Crystal record: FrKNaBi (P-3m1)

FrKNaBi was modelled from FrRbNaSb (P-3m1; itself a constructed crystal) by replacing Rb by K, then replacing Sb by Bi.

How was it computed?
We optimised the atoms and lattice with plane-wave HSE06 in our DFT code, keeping the symmetry. We then ran BLYP+SOC (VASP) on the result. For comparison we relaxed it with r2SCAN (our DFT code) and r2SCAN+D3(BJ)+SOC (our DFT code).

Computing times, on virtual CPUs of a shared AMD EPYC server
Method | k-points | One run
HSE06 (our DFT code) | 5×5×2 | 56 s on 4 CPUs
r2SCAN (our DFT code) | 5×5×2 | 45 s on 1 CPU
BLYP+SOC (VASP) | 5×5×2 | not given
r2SCAN+D3(BJ)+SOC (our DFT code) | 5×5×2 | 38 s on 2 CPUs
N12-SX (VASP) | 3×3×1 | not given
One run is the wall time to compute the 8-atom cell from scratch, at fixed geometry with those k-points, plus any analysis of its bands, orbitals and charges, which differs between methods.

Where are the atoms?
{"space_group": "P-3m1 (No. 164)", "abc_angstrom": [5.789, 5.789, 12.68], "angles": [90, 90, 120], "sites": [["Na", "2c", 0, 0, 0.2908], ["K", "2d", 0.3333, 0.6667, 0.4227], ["Bi", "2d", 0.6667, 0.3333, 0.2801], ["Fr", "2d", 0.3333, 0.6667, 0.107]]}

What does the calculation predict?
Property | HSE06 | r2SCAN | r2SCAN+D3(BJ)+SOC | BLYP+SOC
Band gap (eV) | 0.27 | 0.24 | 0.00 | 0.00
Formation energy (eV/atom) | −0.418 | −0.497 | −0.506 | n/a
Volume per atom (Å³) | 46.00 | 45.56 | 44.07 | n/a
Bulk modulus (GPa) | 9 | 11 | n/a | n/a
Shear modulus (GPa) | 6 | 7 | n/a | n/a
Debye temperature from elasticity (K) | 109 | 115 | n/a | n/a

The HSE06 gap is so narrow that the bands may be crossed or inverted. TM in the program VASP has no result, as its relaxation didn't settle in 14 steps.

What is known of its stability?
At 0 K, PBEsol in our DFT code finds no imaginary vibration at the zone centre.